Relaxed surfaces of SnCuMgLi (F-43m)

Miller indices refer to the conventional cell with roughly a = 6.4 Å. A slab's termination, or an adsorbate's site, needn't be the most stable one. Unless it was free, the lattice is the bulk crystal's, which may come from another functional.

A (111) slab (8 Cu, 8 Li, 8 Mg and 8 Sn atoms), relaxed in r2SCAN with the first 14 atoms held:
32
Lattice="4.607 0 0 0 7.9795 0 0 0 29.3662" pbc="T T F"
Cu 0 0 11.862
Cu 2.303 3.99 11.862
Sn 0 2.66 12.802
Sn 2.303 6.65 12.802
Mg 2.303 1.33 13.743
Mg 0 5.32 13.743
Li 0 0 14.683
Li 2.303 3.99 14.683
Cu 0 2.66 15.624
Cu 2.303 6.65 15.624
Sn 2.303 1.33 16.564
Sn 0 5.32 16.564
Mg 0 0 17.504
Mg 2.303 3.99 17.504
Li 0 2.477 7.24
Cu 2.303 1.264 8.624
Sn 2.303 3.873 8.604
Cu 0 5.208 8.615
Sn 0 7.945 8.855
Mg 2.303 6.522 9.644
Mg 0 2.666 9.994
Li 2.303 1.177 11.05
Li 0 5.425 11.067
Li 2.303 6.632 18.444
Cu 2.303 1.248 19.212
Li 0 2.695 19.18
Cu 0 5.475 19.261
Sn 2.303 3.945 20.331
Sn 0 0.089 20.419
Mg 2.303 6.643 21.313
Li 2.303 1.594 21.744
Mg 0 4.738 21.881

A (111) slab (4 Cu, 4 Li, 4 Mg and 4 Sn atoms), relaxed in r2SCAN with the first 6 atoms held:
16
Lattice="4.607 0 0 -2.3035 3.9897 0 0 0 28.4258" pbc="T T F"
Cu 0 0 11.862
Sn 0 2.66 12.802
Mg 2.303 1.33 13.743
Li 0 0 14.683
Cu 0 2.66 15.624
Sn 2.303 1.33 16.564
Li 0 2.66 7.199
Cu 2.303 1.33 8.543
Sn 0 0 8.597
Mg 0 2.66 9.936
Li 2.303 1.33 11.077
Mg 0 0 17.57
Li 0 2.66 18.506
Cu 2.303 1.33 19.306
Sn 0 0 20.383
Mg 0 2.66 21.271

A (100) slab (10 Cu, 10 Li, 10 Mg and 10 Sn atoms), relaxed in r2SCAN with the first 20 atoms held:
40
Lattice="4.607 0 0 0 9.2139 0 0 0 30.608" pbc="T T F"
Li 0 0 12.046
Sn 2.303 2.303 12.046
Li 0 4.607 12.046
Sn 2.303 6.91 12.046
Mg 2.303 0 13.675
Cu 0 2.303 13.675
Mg 2.303 4.607 13.675
Cu 0 6.91 13.675
Sn 0 0 15.304
Li 2.303 2.303 15.304
Sn 0 4.607 15.304
Li 2.303 6.91 15.304
Cu 2.303 0 16.933
Mg 0 2.303 16.933
Cu 2.303 4.607 16.933
Mg 0 6.91 16.933
Li 0 0 18.562
Sn 2.303 2.303 18.562
Li 0 4.607 18.562
Sn 2.303 6.91 18.562
Li 2.303 5.174 7.332
Cu 0 6.849 7.714
Mg 2.303 7.925 8.003
Li 2.303 2.227 8.54
Sn 0 0.14 8.715
Sn 0 4.495 8.669
Cu 2.303 4.502 10.328
Mg 0 6.884 10.286
Mg 0 2.345 10.398
Cu 2.303 0.026 10.493
Cu 0 2.189 19.962
Cu 0 7.023 20.091
Mg 2.303 9.172 20.373
Mg 2.303 5.881 21.15
Li 2.303 2.68 21.448
Sn 0 4.171 21.854
Mg 0 0.685 22.209
Cu 2.303 8.261 22.761
Sn 0 7.088 22.904
Li 2.303 5.197 23.767

A (311) slab (7 Cu, 7 Li, 7 Mg and 7 Sn atoms), relaxed in r2SCAN with the first 10 atoms held:
28
Lattice="4.607 0 0 -2.3035 7.6398 0 0 0 27.5798" pbc="T T F"
Sn 0 0 11.58
Cu 2.303 4.862 12.071
Li 2.303 2.084 12.562
Mg 0 6.945 13.053
Sn 0 4.167 13.544
Cu 0 1.389 14.035
Li 2.303 6.251 14.527
Mg 2.303 3.473 15.018
Sn 2.303 0.695 15.509
Cu 0 5.556 16
Mg 2.303 2.203 7.261
Mg 2.303 5.443 7.354
Sn 0 7.028 7.805
Cu 0 4.116 8.272
Li 0 0.678 8.733
Sn 2.303 3.683 9.7
Cu 2.303 0.865 10.223
Li 0 5.775 10.382
Mg 0 2.756 10.969
Mg 0 0.331 17.103
Li 0 3.264 17.309
Sn 2.303 4.943 17.489
Cu 2.303 1.761 18.044
Mg 0 6.461 18.469
Cu 2.303 6.766 19.501
Sn 0 1.696 19.681
Li 2.303 3.596 19.947
Li 2.303 0.503 20.71

A (110) slab (7 Cu, 7 Li, 7 Mg and 7 Sn atoms), relaxed in r2SCAN with the first 12 atoms held:
28
Lattice="4.607 0 0 0 6.5152 0 0 0 28.1409" pbc="T T F"
Sn 0 0 11.767
Cu 2.303 1.629 11.767
Li 0 3.258 11.767
Mg 2.303 4.886 11.767
Li 2.303 0 14.07
Mg 0 1.629 14.07
Sn 2.303 3.258 14.07
Cu 0 4.886 14.07
Sn 0 0 16.374
Cu 2.303 1.629 16.374
Li 0 3.258 16.374
Mg 2.303 4.886 16.374
Sn 0 0.221 6.875
Li 0 3.234 7.099
Mg 2.303 5.188 7.052
Cu 2.303 1.442 7.562
Mg 0 1.574 9.385
Sn 2.303 3.367 9.355
Cu 0 4.963 9.478
Li 2.303 6.459 9.589
Li 2.303 6.459 18.551
Cu 0 4.963 18.663
Mg 0 1.574 18.756
Sn 2.303 3.367 18.785
Cu 2.303 1.442 20.579
Li 0 3.234 21.042
Mg 2.303 5.188 21.088
Sn 0 0.221 21.265
